Relaxed structures from a DFT study of an adlayer of chd on Ru(10-15)

They can include metastable forms and reference structures, such as a clean host or a free molecule. Learned potentials proposed many of the starting structures, and made any amorphous part.

A slab (C24H32Ru100), relaxed in rev-vdW-DF2 with the first 50 atoms held:
156
Lattice="14.2115 0 0 -6.4626 11.9131 0 0 0 25" pbc="T T F"
Ru 7.378 0.919 6
Ru 6.086 3.301 6
Ru 4.793 5.684 6
Ru 3.501 8.067 6
Ru 2.208 10.449 6
Ru 0.273 0.148 6.134
Ru -1.02 2.53 6.134
Ru -2.312 4.913 6.134
Ru -3.605 7.296 6.134
Ru -4.897 9.678 6.134
Ru 4.793 1.058 6.803
Ru 3.501 3.441 6.803
Ru 2.208 5.824 6.803
Ru 0.916 8.206 6.803
Ru -0.377 10.589 6.803
Ru 11.899 0.287 6.937
Ru 10.607 2.67 6.937
Ru 9.314 5.053 6.937
Ru 8.022 7.435 6.937
Ru 6.729 9.818 6.937
Ru 2.208 1.198 7.607
Ru 0.916 3.581 7.607
Ru -0.377 5.963 7.607
Ru -1.669 8.346 7.607
Ru -2.962 10.729 7.607
Ru 9.314 0.427 7.741
Ru 8.022 2.81 7.741
Ru 6.729 5.192 7.741
Ru 5.437 7.575 7.741
Ru 4.144 9.957 7.741
Ru -0.377 1.338 8.411
Ru -1.669 3.72 8.411
Ru -2.962 6.103 8.411
Ru -4.254 8.485 8.411
Ru -5.547 10.868 8.411
Ru 6.729 0.567 8.544
Ru 5.437 2.949 8.544
Ru 4.144 5.332 8.544
Ru 2.852 7.714 8.544
Ru 1.559 10.097 8.544
Ru 11.25 1.477 9.214
Ru 9.957 3.86 9.214
Ru 8.665 6.242 9.214
Ru 7.372 8.625 9.214
Ru 6.08 11.008 9.214
Ru 4.144 0.706 9.348
Ru 2.852 3.089 9.348
Ru 1.559 5.471 9.348
Ru 0.267 7.854 9.348
Ru -1.026 10.237 9.348
Ru 8.67 1.623 10.018
Ru 7.374 4.002 10.015
Ru 6.085 6.39 10.009
Ru 4.798 8.772 10.039
Ru 3.503 11.144 10.013
Ru 1.572 0.854 10.119
Ru 0.275 3.231 10.127
Ru -1.025 5.616 10.129
Ru -2.306 7.998 10.134
Ru -3.597 10.378 10.117
Ru 6.068 1.753 10.803
Ru 4.786 4.14 10.786
Ru 3.495 6.518 10.779
Ru 2.203 8.903 10.771
Ru 0.917 11.294 10.765
Ru 13.176 0.983 10.939
Ru 11.882 3.369 10.921
Ru 9.303 8.127 10.944
Ru 8.006 10.511 10.946
Ru 10.586 5.744 10.959
Ru 3.479 1.895 11.632
Ru 2.17 4.276 11.635
Ru 0.874 6.636 11.612
Ru -0.398 9.022 11.638
Ru -1.707 11.435 11.644
Ru 10.571 1.111 11.722
Ru 9.283 3.498 11.709
Ru 7.985 5.882 11.717
Ru 6.709 8.265 11.725
Ru 5.416 10.646 11.733
Ru 0.9 2.003 12.326
Ru -0.403 4.391 12.335
Ru -1.695 6.798 12.333
Ru -2.978 9.182 12.323
Ru -4.274 11.578 12.307
Ru 8.008 1.238 12.459
Ru 6.701 3.641 12.465
Ru 5.409 5.983 12.473
Ru 4.079 8.391 12.486
Ru 2.797 10.79 12.463
Ru 12.565 2.155 13.109
Ru 7.436 11.733 13.086
Ru 11.305 4.543 13.155
Ru 9.985 6.987 13.155
Ru 8.771 9.432 13.158
Ru 0.301 10.941 13.179
Ru 4.157 3.872 13.264
Ru 2.9 6.165 13.316
Ru 1.478 8.61 13.295
Ru 5.512 1.408 13.387
H -0.162 4.677 14.546
H 4.564 8.576 14.477
H 7.21 7.103 14.591
H 3.302 0.742 15.103
H 10.887 1.321 15.088
C 11.605 2.146 15.069
C 4.31 2.732 15.129
C 11.097 3.502 15.147
C -4.225 9.187 15.062
H -3.396 9.903 15.091
C 4.255 1.274 15.169
C 13.006 1.909 15.24
H 3.284 3.187 15.167
H 7.271 3.453 15.176
C 9.273 6.799 15.228
C -3.895 7.772 15.182
C 6.667 1.387 15.326
H 10.024 3.628 15.332
C -2.234 4.617 15.256
C 2.134 6.589 15.347
C 3.542 6.792 15.334
C 1.215 7.708 15.277
C 8.647 9.623 15.31
C 5.477 0.591 15.426
H 7.621 0.85 15.364
H 0.145 7.493 15.362
C 4.102 8.197 15.444
C 1.697 9.049 15.418
H 13.296 0.878 15.5
C -0.744 4.408 15.471
C 7.83 7.215 15.501
H -2.866 7.518 15.454
H 1.734 5.613 15.638
H 9.538 5.8 15.584
H -5.682 10.677 15.599
H -0.971 11.421 15.59
H 0.709 2.807 15.69
H -2.642 5.527 15.697
H 3.474 10.254 15.702
H 4.167 6.003 15.755
H 0.974 9.797 15.767
C 6.715 2.8 15.877
C -0.361 2.982 15.893
C 3.102 9.245 15.946
H 5.32 4.452 16.017
C 7.728 8.657 16.023
H 6.694 9.019 15.954
C 5.308 3.356 16.104
H 4.979 8.174 16.109
H -0.385 5.128 16.228
H 7.4 6.521 16.247
H 7.285 2.805 16.826
H -0.497 2.894 16.991
H 4.973 3.117 17.131
H 7.999 8.668 17.099
H 3.058 9.18 17.053

A slab (C24H32Ru100), relaxed in rev-vdW-DF2 with the first 50 atoms held:
156
Lattice="14.2115 0 0 -6.4626 11.9131 0 0 0 25" pbc="T T F"
Ru 7.378 0.919 6
Ru 6.086 3.301 6
Ru 4.793 5.684 6
Ru 3.501 8.067 6
Ru 2.208 10.449 6
Ru 0.273 0.148 6.134
Ru -1.02 2.53 6.134
Ru -2.312 4.913 6.134
Ru -3.605 7.296 6.134
Ru -4.897 9.678 6.134
Ru 4.793 1.058 6.803
Ru 3.501 3.441 6.803
Ru 2.208 5.824 6.803
Ru 0.916 8.206 6.803
Ru -0.377 10.589 6.803
Ru 11.899 0.287 6.937
Ru 10.607 2.67 6.937
Ru 9.314 5.053 6.937
Ru 8.022 7.435 6.937
Ru 6.729 9.818 6.937
Ru 2.208 1.198 7.607
Ru 0.916 3.581 7.607
Ru -0.377 5.963 7.607
Ru -1.669 8.346 7.607
Ru -2.962 10.729 7.607
Ru 9.314 0.427 7.741
Ru 8.022 2.81 7.741
Ru 6.729 5.192 7.741
Ru 5.437 7.575 7.741
Ru 4.144 9.957 7.741
Ru -0.377 1.338 8.411
Ru -1.669 3.72 8.411
Ru -2.962 6.103 8.411
Ru -4.254 8.485 8.411
Ru -5.547 10.868 8.411
Ru 6.729 0.567 8.544
Ru 5.437 2.949 8.544
Ru 4.144 5.332 8.544
Ru 2.852 7.714 8.544
Ru 1.559 10.097 8.544
Ru 11.25 1.477 9.214
Ru 9.957 3.86 9.214
Ru 8.665 6.242 9.214
Ru 7.372 8.625 9.214
Ru 6.08 11.008 9.214
Ru 4.144 0.706 9.348
Ru 2.852 3.089 9.348
Ru 1.559 5.471 9.348
Ru 0.267 7.854 9.348
Ru -1.026 10.237 9.348
Ru 8.665 1.624 10.011
Ru 7.379 4 10.008
Ru 6.089 6.391 10.014
Ru 4.794 8.767 10.034
Ru 3.501 11.148 10.013
Ru 1.561 0.849 10.125
Ru 0.269 3.232 10.135
Ru -1.012 5.611 10.13
Ru -2.308 8.002 10.115
Ru -3.599 10.377 10.116
Ru 6.06 1.748 10.81
Ru 4.79 4.144 10.784
Ru 3.495 6.52 10.77
Ru 2.197 8.904 10.781
Ru 0.925 11.293 10.773
Ru 13.175 0.989 10.921
Ru 10.597 5.747 10.947
Ru 9.304 8.131 10.94
Ru 8.005 10.516 10.942
Ru 11.881 3.368 10.966
Ru 3.457 1.892 11.617
Ru 2.166 4.266 11.641
Ru 0.891 6.646 11.612
Ru -1.705 11.415 11.624
Ru 10.573 1.112 11.713
Ru 9.289 3.499 11.714
Ru 7.988 5.878 11.72
Ru 6.704 8.26 11.728
Ru -0.389 9.031 11.65
Ru 5.406 10.654 11.714
Ru 0.888 1.994 12.34
Ru -0.413 4.424 12.345
Ru -1.663 6.804 12.312
Ru -2.993 9.191 12.323
Ru -4.273 11.54 12.317
Ru 8.007 1.258 12.453
Ru 6.711 3.638 12.457
Ru 5.406 5.987 12.464
Ru 4.08 8.382 12.486
Ru 2.796 10.79 12.469
Ru 10.03 7.025 13.131
Ru 8.714 9.345 13.083
Ru 7.387 11.689 13.128
Ru 12.594 2.176 13.151
Ru 4.206 3.841 13.244
Ru 11.275 4.64 13.174
Ru 0.327 10.975 13.214
Ru 2.912 6.128 13.32
Ru 1.507 8.608 13.321
Ru 5.421 1.361 13.376
H 4.613 8.509 14.439
H 8.458 4.293 14.505
H 1.079 2.159 14.701
H 5.351 11.126 14.882
H 2.989 1.284 14.959
C 6.142 11.872 14.996
C 12.204 1.347 15.132
C 4.061 1.388 15.113
C 4.705 2.685 15.136
C 4.897 0.255 15.234
C 6.311 0.513 15.244
H 3.953 3.536 15.23
C 10.486 4.517 15.231
C -2.859 5.643 15.242
C -3.388 6.997 15.177
C 9.407 7.202 15.196
H -1.981 11.158 15.184
H 11.142 1.557 15.3
C -1.017 2.365 15.276
H 7.481 6.242 15.312
C 3.683 6.687 15.328
C 1.348 7.564 15.282
H 0.505 11.526 15.315
C 7.478 11.48 15.306
C 8.983 4.673 15.406
C 2.277 6.457 15.374
H 0.281 7.332 15.363
H -2.7 7.828 15.353
C 4.222 8.103 15.428
H 7.814 2.02 15.505
H -1.808 5.525 15.527
H 9.076 8.221 15.46
C 1.806 8.908 15.463
C 0.428 1.999 15.595
H 10.889 3.582 15.626
H 7.629 10.424 15.569
H -1.339 3.333 15.661
H 1.889 5.479 15.68
H 4.342 5.902 15.706
C 8.501 6.104 15.711
H 3.555 10.136 15.8
H 6.384 3.824 15.869
H 1.071 9.615 15.859
C 6.887 1.698 16.004
H 5.147 8.106 16.032
C 3.21 9.106 15.99
H 1.633 0.243 16.078
C 0.576 0.551 16.083
C 5.883 2.869 16.086
H 8.674 4.011 16.233
H 0.823 2.694 16.358
H 8.432 6.232 16.811
H 7.172 1.376 17.025
H 0.247 0.512 17.142
H 5.485 2.944 17.116
H 3.179 8.982 17.093

A slab (C24H32Ru100), relaxed in rev-vdW-DF2 with the first 50 atoms held:
156
Lattice="14.2115 0 0 -6.4626 11.9131 0 0 0 25" pbc="T T F"
Ru 7.378 0.919 6
Ru 6.086 3.301 6
Ru 4.793 5.684 6
Ru 3.501 8.067 6
Ru 2.208 10.449 6
Ru 0.273 0.148 6.134
Ru -1.02 2.53 6.134
Ru -2.312 4.913 6.134
Ru -3.605 7.296 6.134
Ru -4.897 9.678 6.134
Ru 4.793 1.058 6.803
Ru 3.501 3.441 6.803
Ru 2.208 5.824 6.803
Ru 0.916 8.206 6.803
Ru -0.377 10.589 6.803
Ru 11.899 0.287 6.937
Ru 10.607 2.67 6.937
Ru 9.314 5.053 6.937
Ru 8.022 7.435 6.937
Ru 6.729 9.818 6.937
Ru 2.208 1.198 7.607
Ru 0.916 3.581 7.607
Ru -0.377 5.963 7.607
Ru -1.669 8.346 7.607
Ru -2.962 10.729 7.607
Ru 9.314 0.427 7.741
Ru 8.022 2.81 7.741
Ru 6.729 5.192 7.741
Ru 5.437 7.575 7.741
Ru 4.144 9.957 7.741
Ru -0.377 1.338 8.411
Ru -1.669 3.72 8.411
Ru -2.962 6.103 8.411
Ru -4.254 8.485 8.411
Ru -5.547 10.868 8.411
Ru 6.729 0.567 8.544
Ru 5.437 2.949 8.544
Ru 4.144 5.332 8.544
Ru 2.852 7.714 8.544
Ru 1.559 10.097 8.544
Ru 11.25 1.477 9.214
Ru 9.957 3.86 9.214
Ru 8.665 6.242 9.214
Ru 7.372 8.625 9.214
Ru 6.08 11.008 9.214
Ru 4.144 0.706 9.348
Ru 2.852 3.089 9.348
Ru 1.559 5.471 9.348
Ru 0.267 7.854 9.348
Ru -1.026 10.237 9.348
Ru 8.67 1.624 10.017
Ru 7.375 4.005 10.021
Ru 6.084 6.39 10.018
Ru 4.798 8.772 10.038
Ru 3.502 11.146 10.013
Ru 1.572 0.854 10.118
Ru 0.281 3.236 10.131
Ru -1.023 5.615 10.13
Ru -2.307 7.997 10.132
Ru -3.597 10.378 10.117
Ru 6.081 1.756 10.768
Ru 4.782 4.15 10.769
Ru 3.497 6.514 10.78
Ru 2.201 8.906 10.767
Ru 0.911 11.294 10.771
Ru 13.175 0.983 10.942
Ru 11.882 3.369 10.922
Ru 9.3 8.123 10.947
Ru 8.003 10.51 10.948
Ru 10.584 5.743 10.96
Ru 3.478 1.888 11.614
Ru 2.189 4.269 11.646
Ru 0.876 6.629 11.614
Ru -0.398 9.027 11.638
Ru -1.705 11.431 11.643
Ru 10.571 1.115 11.72
Ru 9.284 3.495 11.711
Ru 7.983 5.879 11.72
Ru 6.704 8.259 11.729
Ru 5.415 10.647 11.732
Ru 0.901 2.006 12.326
Ru -0.402 4.391 12.339
Ru -1.693 6.798 12.331
Ru -2.979 9.181 12.322
Ru -4.274 11.578 12.31
Ru 7.981 1.23 12.46
Ru 6.668 3.625 12.474
Ru 5.39 5.993 12.482
Ru 4.073 8.393 12.485
Ru 2.797 10.795 12.461
Ru 12.566 2.157 13.112
Ru 7.438 11.735 13.089
Ru 11.308 4.546 13.155
Ru 9.991 6.99 13.158
Ru 8.771 9.432 13.159
Ru 0.301 10.949 13.197
Ru 5.486 1.381 13.33
Ru 4.138 3.782 13.299
Ru 2.891 6.188 13.322
Ru 1.471 8.606 13.284
H 4.538 8.732 14.437
H -0.136 4.675 14.531
H 7.235 7.109 14.645
H 7.216 3.6 14.667
C -4.202 9.22 15.045
H 10.879 1.353 15.097
C 11.606 2.171 15.076
H -3.378 9.943 15.059
H 3.002 1.92 15.162
C 13.004 1.92 15.244
C 4.04 2.261 15.207
C 11.109 3.531 15.154
C -2.21 4.639 15.249
C 9.314 6.828 15.242
C -3.862 7.808 15.17
C 6.419 1.663 15.345
H 10.039 3.667 15.35
C 3.57 6.916 15.312
C 1.214 7.752 15.285
C 8.67 9.651 15.31
C 5.053 1.263 15.427
C 4.326 3.661 15.435
C 2.171 6.666 15.36
H 0.152 7.505 15.385
H -2.827 7.562 15.43
C 4.085 8.338 15.404
C 1.655 9.11 15.395
H 13.284 0.889 15.509
C -0.72 4.417 15.457
C 7.874 7.239 15.539
H 7.176 0.916 15.601
C 6.809 3.113 15.593
H 9.59 5.836 15.607
H 3.392 10.378 15.645
H -5.66 10.707 15.59
H 4.76 0.242 15.688
H 0.717 2.805 15.685
H -2.604 5.557 15.686
H 1.804 5.683 15.675
H 4.236 6.155 15.713
H 0.909 9.843 15.731
H 3.475 4.229 15.832
C -0.351 2.99 15.888
C 3.058 9.359 15.905
C 7.77 8.685 16.047
H 6.731 9.037 15.992
C 5.644 3.949 16.129
H 5.9 5.017 16.063
H 4.965 8.345 16.066
H -0.35 5.137 16.208
H 7.655 3.148 16.304
H 7.47 6.557 16.308
H -0.485 2.911 16.987
H 3.029 9.306 17.013
H 8.059 8.709 17.117
H 5.517 3.716 17.206

A slab (C24H32Ru100), relaxed in rev-vdW-DF2 with the first 50 atoms held:
156
Lattice="14.2115 0 0 -6.4626 11.9131 0 0 0 25" pbc="T T F"
Ru 7.378 0.919 6
Ru 6.086 3.301 6
Ru 4.793 5.684 6
Ru 3.501 8.067 6
Ru 2.208 10.449 6
Ru 0.273 0.148 6.134
Ru -1.02 2.53 6.134
Ru -2.312 4.913 6.134
Ru -3.605 7.296 6.134
Ru -4.897 9.678 6.134
Ru 4.793 1.058 6.803
Ru 3.501 3.441 6.803
Ru 2.208 5.824 6.803
Ru 0.916 8.206 6.803
Ru -0.377 10.589 6.803
Ru 11.899 0.287 6.937
Ru 10.607 2.67 6.937
Ru 9.314 5.053 6.937
Ru 8.022 7.435 6.937
Ru 6.729 9.818 6.937
Ru 2.208 1.198 7.607
Ru 0.916 3.581 7.607
Ru -0.377 5.963 7.607
Ru -1.669 8.346 7.607
Ru -2.962 10.729 7.607
Ru 9.314 0.427 7.741
Ru 8.022 2.81 7.741
Ru 6.729 5.192 7.741
Ru 5.437 7.575 7.741
Ru 4.144 9.957 7.741
Ru -0.377 1.338 8.411
Ru -1.669 3.72 8.411
Ru -2.962 6.103 8.411
Ru -4.254 8.485 8.411
Ru -5.547 10.868 8.411
Ru 6.729 0.567 8.544
Ru 5.437 2.949 8.544
Ru 4.144 5.332 8.544
Ru 2.852 7.714 8.544
Ru 1.559 10.097 8.544
Ru 11.25 1.477 9.214
Ru 9.957 3.86 9.214
Ru 8.665 6.242 9.214
Ru 7.372 8.625 9.214
Ru 6.08 11.008 9.214
Ru 4.144 0.706 9.348
Ru 2.852 3.089 9.348
Ru 1.559 5.471 9.348
Ru 0.267 7.854 9.348
Ru -1.026 10.237 9.348
Ru 8.671 1.624 10.018
Ru 7.376 4.005 10.021
Ru 6.084 6.39 10.018
Ru 4.798 8.772 10.037
Ru 3.502 11.146 10.013
Ru 1.573 0.854 10.118
Ru 0.281 3.236 10.131
Ru -1.023 5.615 10.129
Ru -2.307 7.997 10.132
Ru -3.597 10.379 10.118
Ru 6.081 1.755 10.768
Ru 4.782 4.149 10.767
Ru 3.497 6.514 10.78
Ru 2.201 8.906 10.767
Ru 0.911 11.294 10.771
Ru 13.175 0.983 10.942
Ru 11.882 3.369 10.923
Ru 9.301 8.123 10.946
Ru 8.003 10.51 10.948
Ru 10.584 5.742 10.96
Ru 3.48 1.888 11.616
Ru 2.189 4.269 11.645
Ru 0.876 6.63 11.615
Ru -0.397 9.027 11.639
Ru -1.704 11.432 11.644
Ru 10.572 1.115 11.72
Ru 9.286 3.496 11.71
Ru 7.983 5.879 11.719
Ru 6.705 8.26 11.729
Ru 5.415 10.647 11.732
Ru 0.902 2.006 12.326
Ru -0.401 4.392 12.338
Ru -1.692 6.798 12.331
Ru -2.978 9.181 12.322
Ru -4.274 11.578 12.31
Ru 7.983 1.229 12.46
Ru 6.671 3.626 12.473
Ru 5.39 5.991 12.481
Ru 4.074 8.392 12.484
Ru 2.797 10.795 12.461
Ru 12.569 2.158 13.112
Ru 7.439 11.735 13.089
Ru 11.31 4.545 13.155
Ru 9.991 6.989 13.158
Ru 8.773 9.433 13.159
Ru 0.301 10.947 13.196
Ru 5.489 1.385 13.334
Ru 4.141 3.781 13.296
Ru 2.891 6.185 13.32
Ru 1.475 8.607 13.286
H 4.558 8.71 14.429
H -0.13 4.686 14.521
H 7.233 3.648 14.63
H 7.236 7.124 14.655
C -4.186 9.216 15.038
H -3.357 9.934 15.046
H 10.903 1.344 15.11
C 11.625 2.166 15.081
H 3.062 1.865 15.195
C 13.026 1.924 15.241
C 4.093 2.229 15.221
C 11.123 3.524 15.156
C -2.202 4.637 15.247
C 9.316 6.829 15.245
C -3.853 7.803 15.168
C 6.485 1.693 15.321
C 3.576 6.904 15.309
C 1.226 7.76 15.29
C 8.69 9.656 15.308
C 5.131 1.259 15.444
C 4.349 3.641 15.425
H 10.053 3.657 15.353
C -0.71 4.423 15.45
C 2.175 6.665 15.359
H 0.163 7.522 15.398
H -2.82 7.552 15.427
C 4.104 8.321 15.398
C 1.681 9.114 15.396
H 13.314 0.894 15.506
C 7.88 7.251 15.546
H 7.267 0.966 15.558
C 6.844 3.152 15.56
H 9.587 5.836 15.609
H 3.43 10.367 15.636
H -5.631 10.714 15.586
H 4.87 0.235 15.725
H 0.738 2.82 15.664
H -2.6 5.552 15.686
H 1.802 5.685 15.674
H 4.235 6.138 15.71
H 0.943 9.854 15.734
H 3.489 4.192 15.828
C -0.33 2.998 15.878
C 3.088 9.352 15.901
H 5.898 5.036 16.035
H 6.752 9.057 16.008
C 5.667 3.962 16.107
H 4.987 8.321 16.055
C 7.789 8.698 16.053
H -0.341 5.146 16.2
H 7.697 3.208 16.261
H 7.474 6.572 16.318
H -0.454 2.918 16.977
H 3.063 9.302 17.009
H 8.087 8.721 17.122
H 5.558 3.729 17.186

A slab (C30H40Ru100), relaxed in rev-vdW-DF2 with the first 50 atoms held:
170
Lattice="14.2115 0 0 -6.4626 11.9131 0 0 0 25" pbc="T T F"
Ru 7.378 0.919 6
Ru 6.086 3.301 6
Ru 4.793 5.684 6
Ru 3.501 8.067 6
Ru 2.208 10.449 6
Ru 0.273 0.148 6.134
Ru -1.02 2.53 6.134
Ru -2.312 4.913 6.134
Ru -3.605 7.296 6.134
Ru -4.897 9.678 6.134
Ru 4.793 1.058 6.803
Ru 3.501 3.441 6.803
Ru 2.208 5.824 6.803
Ru 0.916 8.206 6.803
Ru -0.377 10.589 6.803
Ru 11.899 0.287 6.937
Ru 10.607 2.67 6.937
Ru 9.314 5.053 6.937
Ru 8.022 7.435 6.937
Ru 6.729 9.818 6.937
Ru 2.208 1.198 7.607
Ru 0.916 3.581 7.607
Ru -0.377 5.963 7.607
Ru -1.669 8.346 7.607
Ru -2.962 10.729 7.607
Ru 9.314 0.427 7.741
Ru 8.022 2.81 7.741
Ru 6.729 5.192 7.741
Ru 5.437 7.575 7.741
Ru 4.144 9.957 7.741
Ru -0.377 1.338 8.411
Ru -1.669 3.72 8.411
Ru -2.962 6.103 8.411
Ru -4.254 8.485 8.411
Ru -5.547 10.868 8.411
Ru 6.729 0.567 8.544
Ru 5.437 2.949 8.544
Ru 4.144 5.332 8.544
Ru 2.852 7.714 8.544
Ru 1.559 10.097 8.544
Ru 11.25 1.477 9.214
Ru 9.957 3.86 9.214
Ru 8.665 6.242 9.214
Ru 7.372 8.625 9.214
Ru 6.08 11.008 9.214
Ru 4.144 0.706 9.348
Ru 2.852 3.089 9.348
Ru 1.559 5.471 9.348
Ru 0.267 7.854 9.348
Ru -1.026 10.237 9.348
Ru 8.668 1.627 10.028
Ru 7.374 3.996 10.011
Ru 6.07 6.392 10.014
Ru 4.794 8.771 10.021
Ru 3.493 11.145 10.015
Ru 1.564 0.856 10.116
Ru 0.278 3.231 10.121
Ru -1.019 5.613 10.129
Ru -2.309 7.997 10.111
Ru -3.594 10.383 10.115
Ru 6.082 1.755 10.774
Ru 4.776 4.133 10.776
Ru 3.486 6.526 10.796
Ru 2.187 8.911 10.797
Ru 0.909 11.291 10.778
Ru 13.184 0.98 10.944
Ru 10.588 5.748 10.941
Ru 11.872 3.357 10.966
Ru 9.307 8.115 10.957
Ru 7.998 10.512 10.958
Ru 3.476 1.884 11.638
Ru 0.892 6.65 11.61
Ru -0.412 9.041 11.641
Ru -1.697 11.416 11.602
Ru 10.57 1.111 11.711
Ru 9.29 3.503 11.714
Ru 2.182 4.283 11.652
Ru 8.014 5.865 11.684
Ru 5.413 10.685 11.706
Ru 6.694 8.244 11.758
Ru 0.906 2.034 12.32
Ru -0.418 4.404 12.325
Ru -1.694 6.78 12.318
Ru -2.991 9.204 12.316
Ru -4.259 11.543 12.313
Ru 7.961 1.243 12.486
Ru 6.663 3.621 12.461
Ru 5.39 6.001 12.495
Ru 2.784 10.769 12.473
Ru 4.067 8.405 12.59
Ru 8.755 9.386 13.096
Ru 12.553 2.151 13.156
Ru 4.166 3.8 13.207
Ru 11.294 4.619 13.173
Ru 10.04 7.014 13.161
Ru 7.547 11.789 13.184
Ru 5.36 1.465 13.297
Ru 1.528 8.588 13.263
Ru 0.289 10.93 13.317
Ru 2.831 6.156 13.36
C 6.742 8.122 13.896
H 5.773 10.059 14.118
H 0.745 4.914 14.24
H 7.434 6.093 14.176
C 6.504 6.681 14.226
C 5.583 8.98 14.157
H 0.254 7.205 14.365
H 8.472 1.419 14.467
H 7.669 8.554 14.458
H -1.532 7.652 14.62
H 4.694 11.573 14.741
C 4.413 8.501 14.8
C 1.439 5.52 14.867
C 1.204 6.951 14.893
C 0.128 1.167 15.089
H 1.153 1.555 15.087
H 9.27 4.537 15.121
C 10.047 5.308 15.115
C 11.908 1.644 15.207
C -0.957 2.128 15.211
H 3.719 6.438 15.196
C 9.628 6.68 15.246
C -3.613 7.721 15.202
H 3.752 9.277 15.205
C 5.125 0.561 15.293
C 11.42 4.962 15.325
C 0.989 11.552 15.335
H 4.055 0.343 15.377
C 8.016 1.047 15.439
C 5.607 1.901 15.422
H -3.963 8.73 15.447
C -0.421 11.353 15.366
C 7.633 11.695 15.359
H 11.107 2.338 15.462
H -0.706 3.158 15.479
H 8.593 6.9 15.502
C -2.156 7.439 15.514
C 11.601 0.203 15.595
C 5.816 6.514 15.569
C 4.456 7.199 15.575
H -5.699 11.099 15.633
H 7.384 3.106 15.696
H 11.589 3.965 15.731
H -0.831 10.379 15.657
H 1.622 10.756 15.74
H 4.888 2.656 15.765
H 5.702 5.448 15.829
C 7.015 2.095 15.942
H -0.867 5.736 15.928
H 2.237 3.793 15.955
C -1.929 6.006 16.004
H 8.901 1.038 16.098
C 1.912 4.834 16.065
C 6.373 11.395 16.148
C 1.396 7.71 16.213
H 2.329 8.287 16.211
H 6.193 10.312 16.217
H -1.804 8.153 16.284
H 0.596 8.464 16.291
H 10.822 0.213 16.38
H 6.45 6.976 16.36
H 4.121 7.369 16.613
H 6.977 2.034 17.049
H -2.184 5.969 17.084
H 6.545 11.75 17.185
C 1.909 5.43 17.273
C 1.372 6.818 17.478
H 0.333 6.733 17.853
H 2.235 4.875 18.157
H 1.926 7.327 18.284
